Relaxed crystal structures

GaV2O6 (Cm), relaxed in HSE06:
{"group": "Cm", "cell": {"a": 10.38, "b": 3.631, "c": 7.139, "beta": 100.49}, "sites": [["Ga", "2a", 0, 0, 0], ["V", "2a", 0.1655, 0.5, 0.8031], ["V", "2a", 0.6102, 0.5, 0.4624], ["O", "2a", 0.1083, 0, 0.7654], ["O", "2a", 0.2484, 0, 0.4065], ["O", "2a", 0.3272, 0.5, 0.8773], ["O", "2a", 0.5577, 0, -0.0153], ["O", "2a", 0.6021, 0, 0.5398], ["O", "2a", 0.9988, 0, 0.2606]]}

GaMoO3 (R-3), relaxed in HSE06:
{"group": "R-3", "cell": {"a": 5.191, "c": 13.905}, "sites": [["Ga", "6c", 0, 0, 0.3553], ["Mo", "6c", 0, 0, 0.1498], ["O", "18f", 0.2942, -0.0137, 0.2538]]}

NbV7O8 (Cmm2), relaxed in HSE06:
{"group": "Cmm2", "cell": {"a": 6.36, "b": 8.585, "c": 5.881}, "sites": [["Nb", "2a", 0, 0, 0], ["V", "2b", 0, 0.5, 0.0178], ["V", "2a", 0, 0, 0.5256], ["V", "2b", 0, 0.5, 0.5096], ["V", "4c", 0.25, 0.25, 0.3053], ["V", "4c", 0.25, 0.25, 0.8033], ["O", "4e", 0, 0.2554, 0.0532], ["O", "4e", 0, 0.2504, 0.5492], ["O", "4d", 0.2489, 0, 0.2705], ["O", "4d", 0.2653, 0, 0.759]]}

GaRuO4 (P-421m), relaxed in HSE06:
{"group": "P-42_1m", "cell": {"a": 4.54, "c": 5.968}, "sites": [["Ru", "2c", 0, 0.5, 0.1285], ["Ga", "2c", 0, 0.5, 0.6236], ["O", "4e", 0.304, 0.804, 0.1194], ["O", "4e", 0.3068, 0.8068, 0.6321]]}
